Relaxed structures from a DFT study of the coincidence interface of Cu(111) with Al-terminated wurtzite AlN(0001)

They can include metastable forms and reference structures, such as a clean host or a free molecule. Learned potentials proposed many of the starting structures, and made any amorphous part.

A slab (Al72Cu91N72), relaxed in r2SCAN with the first 31 atoms held:
235
Lattice="8.849 2.1896 0 -6.3207 6.5687 0 0 0 45.6169" pbc="T T F"
Al -0.415 1.694 24.126
Al -4.636 6.073 24.126
Al 1.267 7.539 24.126
Al 2.531 2.423 24.152
Al 5.483 3.157 24.152
Al -2.521 3.886 24.151
Al 0.422 4.619 24.151
Al 3.371 5.346 24.152
Al -1.685 6.801 24.151
N -2.099 2.185 24.736
N 0.847 2.913 24.732
N 1.684 5.836 24.736
N 4.637 6.56 24.732
N -3.369 7.286 24.736
N -0.42 8.023 24.732
N 2.531 8.751 24.66
N 3.795 3.642 24.817
N -1.261 5.102 24.839
Cu 6.308 2.038 26.621
Cu -1.423 2.163 26.64
Cu 3.805 2.225 26.636
Cu 1.149 2.268 26.621
Cu 2.562 4.343 26.636
Cu 5.018 4.36 26.636
Cu 1.365 6.431 26.64
Cu 3.928 6.621 26.621
Cu -3.726 6.712 26.64
Cu 2.531 8.751 26.616
Cu -0.071 4.347 26.714
Cu -2.511 4.448 26.714
Cu -1.203 6.511 26.714
Al 0.845 2.912 6.426
Al 3.795 3.642 6.426
Al -1.261 5.102 6.426
Al 4.638 6.562 6.426
Al -0.418 8.021 6.426
Al 2.531 8.751 6.427
Al 6.745 4.372 6.756
Al 1.688 5.832 6.756
Al -3.368 7.292 6.756
N -0.402 1.691 7.158
N 2.527 2.443 7.157
N 5.468 3.143 7.157
N -2.53 3.903 7.157
N 0.411 4.603 7.157
N 3.391 5.341 7.157
N -4.645 6.063 7.158
N -1.666 6.8 7.157
N 1.263 7.552 7.158
Al -0.4 1.691 9.077
Al 2.526 2.445 9.077
Al 5.467 3.142 9.077
Al -2.53 3.905 9.077
Al 0.41 4.602 9.077
Al 3.393 5.34 9.077
Al -4.647 6.062 9.077
Al -1.664 6.8 9.077
Al 1.262 7.554 9.077
N 0.846 2.913 9.69
N 3.795 3.642 9.69
N 6.745 4.372 9.652
N -1.261 5.102 9.69
N 1.688 5.832 9.652
N 4.638 6.562 9.69
N -3.368 7.292 9.652
N -0.419 8.022 9.69
N 2.531 8.751 9.691
Al 0.846 2.913 11.595
Al 3.795 3.642 11.595
Al 6.745 4.372 11.578
Al -1.261 5.102 11.596
Al 1.688 5.832 11.578
Al 4.638 6.562 11.595
Al -3.368 7.292 11.578
Al -0.419 8.022 11.595
Al 2.531 8.751 11.595
N -0.422 1.697 12.189
N 2.532 2.423 12.189
N 5.483 3.158 12.189
N -2.525 3.882 12.189
N 0.427 4.618 12.189
N 3.37 5.346 12.189
N -4.63 6.078 12.189
N -1.686 6.806 12.189
N 1.268 7.532 12.189
Al -0.42 1.696 14.101
Al 2.531 2.424 14.1
Al 5.482 3.157 14.1
Al -2.525 3.884 14.1
Al 0.426 4.617 14.1
Al 3.372 5.346 14.1
Al -4.631 6.077 14.101
Al -1.685 6.806 14.1
Al 1.268 7.533 14.101
N 0.846 2.912 14.698
N 3.795 3.642 14.698
N 6.745 4.372 14.703
N -1.261 5.102 14.698
N 1.688 5.832 14.703
N 4.638 6.562 14.698
N -3.368 7.292 14.703
N -0.419 8.022 14.698
N 2.531 8.751 14.7
Al 0.845 2.912 16.61
Al 3.795 3.642 16.609
Al 6.745 4.372 16.612
Al -1.261 5.102 16.609
Al 1.688 5.832 16.612
Al 4.638 6.562 16.61
Al -3.369 7.291 16.612
Al -0.418 8.022 16.61
Al 2.531 8.751 16.614
N -0.418 1.697 17.213
N 2.531 2.426 17.21
N 5.481 3.156 17.21
N -2.526 3.886 17.209
N 0.424 4.615 17.209
N 3.374 5.345 17.21
N -4.632 6.075 17.213
N -1.682 6.805 17.209
N 1.266 7.535 17.213
Al -0.418 1.697 19.126
Al 2.531 2.426 19.12
Al 5.481 3.156 19.12
Al -2.526 3.885 19.119
Al 0.425 4.615 19.119
Al 3.373 5.345 19.12
Al -4.632 6.075 19.126
Al -1.683 6.806 19.119
Al 1.266 7.535 19.126
N 0.848 2.915 19.723
N 3.795 3.642 19.719
N 6.743 4.374 19.722
N -1.261 5.102 19.719
N 1.688 5.829 19.722
N 4.638 6.559 19.723
N -3.366 7.293 19.722
N -0.422 8.023 19.723
N 2.531 8.751 19.718
Al 0.848 2.914 21.635
Al 3.795 3.642 21.627
Al 6.744 4.375 21.634
Al -1.261 5.102 21.627
Al 1.686 5.83 21.634
Al 4.638 6.558 21.635
Al -3.365 7.291 21.634
Al -0.422 8.023 21.635
Al 2.531 8.751 21.632
N -0.419 1.701 22.213
N 2.538 2.428 22.238
N 5.476 3.16 22.238
N -2.522 3.891 22.239
N 0.418 4.616 22.239
N 3.372 5.339 22.238
N -4.628 6.073 22.213
N -1.68 6.8 22.239
N 1.263 7.532 22.213
Cu 5.04 1.444 28.7
Cu -0.021 1.453 28.655
Cu 2.499 1.491 28.682
Cu -1.273 3.619 28.735
Cu 3.795 3.642 28.706
Cu 6.307 3.596 28.682
Cu 1.269 3.664 28.7
Cu 0.029 5.834 28.735
Cu 2.58 5.841 28.682
Cu 5.076 5.819 28.7
Cu -5.042 5.852 28.655
Cu -2.54 5.854 28.735
Cu 1.279 8.001 28.655
Cu 1.262 0.724 30.75
Cu -2.528 2.901 30.776
Cu 0.007 2.91 30.769
Cu 2.529 2.916 30.771
Cu 5.057 2.909 30.771
Cu 7.589 2.908 30.75
Cu -3.794 5.1 30.769
Cu -1.261 5.102 30.781
Cu 1.278 5.106 30.776
Cu 3.799 5.102 30.771
Cu -2.534 7.3 30.776
Cu 0.003 7.297 30.769
Cu 2.534 7.295 30.75
Cu -1.261 2.181 32.827
Cu 1.268 2.181 32.828
Cu 3.795 2.185 32.836
Cu 6.324 2.185 32.828
Cu -2.527 4.371 32.832
Cu 0.005 4.372 32.832
Cu 2.533 4.371 32.836
Cu 5.058 4.371 32.836
Cu -3.792 6.562 32.827
Cu -1.262 6.564 32.832
Cu 1.268 6.563 32.827
Cu 3.793 6.562 32.828
Cu 2.531 8.751 32.819
Cu 0.002 1.452 34.888
Cu 2.53 1.453 34.893
Cu 5.06 1.453 34.894
Cu -1.261 3.642 34.892
Cu 1.267 3.641 34.894
Cu 3.795 3.642 34.9
Cu 6.324 3.642 34.893
Cu -5.055 5.833 34.888
Cu -2.526 5.832 34.892
Cu 0.003 5.833 34.892
Cu 2.531 5.833 34.893
Cu 5.059 5.833 34.894
Cu 1.268 8.022 34.888
Cu 1.266 0.723 36.95
Cu 7.588 2.912 36.95
Cu -1.261 5.102 36.949
Cu 2.531 7.292 36.95
Cu -2.525 2.912 36.951
Cu 0.003 2.912 36.95
Cu 2.531 2.913 36.954
Cu 5.06 2.912 36.954
Cu -3.791 5.102 36.95
Cu 1.267 5.103 36.951
Cu 3.795 5.102 36.954
Cu -2.526 7.292 36.951
Cu 0.003 7.293 36.95
Cu -1.26 2.183 38.992
Cu 1.267 2.182 38.994
Cu 3.795 2.182 38.995
Cu 6.324 2.183 38.994
Cu -2.525 4.372 38.992
Cu 0.003 4.373 38.992
Cu 2.531 4.373 38.995
Cu 5.06 4.372 38.995
Cu -3.79 6.561 38.992
Cu -1.262 6.562 38.992
Cu 1.266 6.563 38.992
Cu 3.795 6.562 38.994
Cu 2.531 8.751 38.992
